Relaxed structures: I-42m Zr3GeO8(001) on R-3c TeO3(01-12)

1 cell of Zr3GeO8(001) on 1 of TeO3(01-12), with [100] along [2-1-10]; the film is strained by +3.4% and −2.5% in the plane and +0.2% along its normal. The learned potential PET-MAD placed the film on the substrate, for up to three pairs of terminations. DFT then relaxed up to 6 Å on each side of the interface, with the rest of the substrate held and the rest of the film rigid, and the same atoms of each slab alone.

The interface (4 Ge, 68 O, 12 Te and 12 Zr atoms), relaxed in r2SCAN+rVV10:
96
Lattice="4.883 0 0 0 5.1811 0 0 0 56" pbc="T T F"
O 1.808 4.127 7.016
O 3.468 2.418 8.187
O 4.136 5.045 8.289
Te 2.454 4.055 8.69
Te 4.869 1.45 9.039
O 1.648 0.573 9.325
O 0.911 3.06 9.419
O 3.135 3.898 10.557
O 4.087 1.294 10.723
O 1.568 2.102 11.899
O 0.856 4.711 11.882
Te 2.444 3.747 12.392
Te 0.004 1.151 12.471
O 3.319 0.186 12.947
O 4.005 2.777 12.947
O 0.686 1.013 14.222
O 1.755 3.604 14.222
O 3.319 1.84 15.497
O 4.005 4.431 15.497
Te 0 0.869 15.996
Te 2.442 3.459 15.996
O 0.877 2.487 16.495
O 1.564 5.078 16.495
O 4.196 0.724 17.77
O 3.128 3.314 17.77
O 1.564 1.551 19.045
O 0.877 4.141 19.045
Te 0 0.579 19.544
Te 2.442 3.17 19.544
O 4.005 2.198 20.043
O 3.319 4.788 20.043
O 0.686 0.434 21.318
O 1.755 3.025 21.318
O 3.319 1.261 22.593
O 4.005 3.852 22.593
Te 4.881 0.289 23.101
Te 2.441 2.884 23.1
O 0.865 1.921 23.599
O 1.577 4.517 23.586
O 4.188 0.128 24.894
O 3.152 2.766 24.879
O 1.627 0.924 26.042
O 0.904 3.547 26.052
Te 2.419 2.527 26.635
Te 0.067 5.147 26.648
O 4.082 1.638 27.074
O 3.386 4.105 27.295
O 1.727 2.539 28.424
O 0.825 5.118 28.351
O 3.389 0.663 29.288
Zr 2.583 4.115 29.61
Zr 0.208 1.393 29.882
O 4.221 3.233 30.434
O 1.345 5.12 30.846
O 1.657 2.586 31.334
O 4.013 0.636 31.671
Ge 2.715 1.605 32.379
Zr 0.291 4.187 32.398
O 1.693 0.527 33.347
O 3.76 2.743 33.269
O 1.278 3.179 34.021
O 4.24 5.166 34.121
Zr 0.292 1.61 34.935
Zr 2.734 4.2 35.072
O 1.762 0.617 35.95
O 3.704 2.603 35.95
O 4.114 0.1 36.687
O 1.352 3.122 36.687
Zr 2.733 1.612 37.619
Ge 0.292 4.202 37.619
O 1.378 0.075 38.55
O 4.084 3.153 38.549
O 3.709 0.627 39.29
O 1.754 2.602 39.289
Zr 2.734 4.201 40.171
Zr 0.292 1.61 40.307
O 1.263 0.013 41.185
O 4.203 3.208 41.185
O 3.793 0.531 41.923
O 1.673 2.691 41.923
Ge 2.733 1.612 42.855
Zr 0.292 4.203 42.855
O 1.643 0.562 43.785
O 3.82 2.665 43.785
O 1.272 3.236 44.568
O 4.192 5.169 44.567
Zr 0.294 1.61 45.374
Zr 2.736 4.196 45.615
O 1.756 0.645 46.379
O 3.706 2.56 46.379
O 1.423 3.158 47.346
O 4.037 0.041 47.35
Zr 2.73 1.602 48.048
Ge 0.29 4.192 48.304
O 1.396 0.244 48.989
O 4.067 2.954 48.985

The strained slab of I-42m Zr3GeO8(001) alone (4 Ge, 32 O and 12 Zr atoms), relaxed in r2SCAN+rVV10:
48
Lattice="4.883 0 0 0 5.1811 0 0 0 33.6" pbc="T T F"
O 3.862 0.414 6.729
O 1.582 2.793 6.728
Zr 2.722 4.193 7.618
Zr 0.281 1.603 7.718
O 1.274 0.028 8.553
O 4.17 3.179 8.553
O 3.809 0.53 9.393
O 1.636 2.677 9.392
Ge 2.722 1.603 10.291
Zr 0.281 4.194 10.273
O 1.637 0.529 11.198
O 3.807 2.678 11.198
O 4.187 0.002 11.959
O 1.257 3.204 11.959
Zr 0.281 1.603 12.829
Zr 2.723 4.193 12.966
O 1.75 0.61 13.844
O 3.693 2.596 13.844
O 4.103 0.093 14.582
O 1.341 3.114 14.582
Zr 2.722 1.605 15.514
Ge 0.281 4.195 15.513
O 1.367 0.067 16.444
O 4.073 3.145 16.444
O 3.698 0.619 17.184
O 1.743 2.594 17.184
Zr 2.723 4.193 18.065
Zr 0.281 1.602 18.202
O 1.252 0.005 19.08
O 4.192 3.2 19.08
O 3.782 0.523 19.817
O 1.661 2.683 19.817
Ge 2.722 1.604 20.749
Zr 0.281 4.195 20.75
O 1.632 0.555 21.68
O 3.809 2.658 21.68
O 1.261 3.229 22.463
O 4.181 5.162 22.462
Zr 0.283 1.602 23.269
Zr 2.725 4.189 23.51
O 1.745 0.638 24.274
O 3.695 2.553 24.273
O 4.026 0.034 25.245
O 1.412 3.15 25.241
Zr 2.719 1.594 25.943
Ge 0.279 4.184 26.198
O 1.385 0.236 26.884
O 4.056 2.946 26.879

The interface (4 Ge, 68 O, 12 Te and 12 Zr atoms), relaxed in r2SCAN+rVV10:
96
Lattice="4.883 0 0 0 5.1811 0 0 0 56" pbc="T T F"
O 1.808 4.127 6.911
O 3.468 2.418 8.082
O 4.136 5.045 8.184
Te 2.454 4.055 8.585
Te 4.869 1.45 8.934
O 1.648 0.573 9.22
O 0.911 3.06 9.315
O 3.135 3.898 10.452
O 4.087 1.294 10.618
O 1.568 2.102 11.794
O 0.856 4.711 11.777
Te 2.444 3.747 12.288
Te 0.004 1.151 12.367
O 3.319 0.186 12.842
O 4.005 2.777 12.842
O 0.686 1.013 14.117
O 1.755 3.604 14.117
O 3.319 1.84 15.392
O 4.005 4.431 15.392
Te 0 0.869 15.891
Te 2.442 3.459 15.891
O 0.877 2.487 16.39
O 1.564 5.078 16.39
O 4.196 0.724 17.665
O 3.128 3.314 17.665
O 1.564 1.551 18.941
O 0.877 4.141 18.941
Te 0 0.579 19.439
Te 2.442 3.17 19.439
O 4.005 2.198 19.938
O 3.319 4.788 19.938
O 0.686 0.434 21.213
O 1.755 3.025 21.213
O 3.319 1.261 22.488
O 4.005 3.852 22.488
Te 0 0.292 22.99
Te 2.442 2.881 22.999
O 0.868 1.918 23.492
O 1.569 4.511 23.497
O 4.184 0.166 24.775
O 3.132 2.732 24.777
O 1.567 0.982 26.021
O 0.861 3.545 26
Te 0.009 5.166 26.539
Te 2.412 2.583 26.555
O 3.325 4.172 27.017
O 3.982 1.608 27.119
O 0.679 5.074 28.267
O 1.779 2.575 28.424
O 3.106 0.071 29.282
Ge 2.45 3.696 29.657
Zr 4.789 0.811 29.915
O 3.731 2.673 30.387
O 1.244 4.364 30.794
O 1.054 1.805 31.43
O 3.925 5.108 31.685
Zr 4.766 3.292 32.296
Zr 2.255 0.625 32.595
O 3.273 2.303 33.296
O 1.275 4.225 33.445
O 0.941 1.69 34.128
O 3.602 4.793 34.202
Ge 4.742 0.649 35.069
Zr 2.3 3.239 35.07
O 3.651 1.699 36
O 0.945 4.777 36
O 1.321 2.249 36.74
O 3.276 4.225 36.74
Zr 2.301 0.65 37.621
Zr 4.742 3.242 37.758
O 3.77 1.644 38.636
O 0.83 4.839 38.636
O 1.239 2.16 39.373
O 3.36 4.321 39.373
Zr 4.742 0.649 40.305
Ge 2.3 3.24 40.305
O 3.387 2.186 41.236
O 1.21 4.289 41.235
O 0.834 1.634 41.976
O 3.763 4.84 41.975
Zr 4.742 3.241 42.857
Zr 2.301 0.651 42.993
O 3.271 2.248 43.871
O 1.328 4.234 43.871
O 0.937 1.732 44.626
O 3.664 4.748 44.626
Ge 4.742 0.649 45.533
Zr 2.301 3.239 45.554
O 3.649 1.712 46.436
O 0.955 4.768 46.434
O 1.305 2.224 47.271
O 3.302 4.251 47.271
Zr 2.303 0.648 48.103
Zr 4.745 3.239 48.213
O 3.59 1.848 49.109
O 1.008 4.635 49.108

The strained slab of I-42m Zr3GeO8(001) alone (4 Ge, 32 O and 12 Zr atoms), relaxed in r2SCAN+rVV10:
48
Lattice="4.883 0 0 0 5.1811 0 0 0 33.6" pbc="T T F"
O 1.262 2.361 6.735
O 3.48 4.833 6.727
Ge 2.372 3.592 7.4
Zr 4.817 0.985 7.668
O 3.53 2.561 8.317
O 1.281 4.628 8.404
O 0.889 1.889 9.347
O 3.838 5.168 9.349
Zr 4.652 3.444 10.098
Zr 2.223 0.732 10.329
O 3.308 2.315 11.127
O 1.328 4.251 11.132
O 3.672 4.775 11.914
O 1.002 1.687 11.971
Ge 4.756 0.643 12.841
Zr 2.315 3.234 12.841
O 3.666 1.693 13.771
O 0.96 4.771 13.772
O 1.336 2.244 14.511
O 3.29 4.219 14.512
Zr 2.315 0.645 15.393
Zr 4.757 3.236 15.53
O 3.784 1.638 16.407
O 0.844 4.833 16.407
O 1.254 2.155 17.145
O 3.375 4.315 17.145
Zr 4.756 0.643 18.077
Ge 2.315 3.234 18.076
O 3.401 2.181 19.007
O 1.224 4.283 19.007
O 0.848 1.628 19.747
O 3.777 4.834 19.747
Zr 4.757 3.235 20.628
Zr 2.315 0.645 20.765
O 3.286 2.243 21.643
O 1.343 4.229 21.643
O 0.952 1.727 22.398
O 3.679 4.742 22.398
Ge 4.756 0.643 23.305
Zr 2.315 3.234 23.326
O 3.663 1.706 24.208
O 0.969 4.762 24.205
O 1.319 2.218 25.043
O 3.316 4.246 25.042
Zr 2.318 0.642 25.875
Zr 4.76 3.233 25.984
O 3.605 1.842 26.881
O 1.023 4.629 26.88
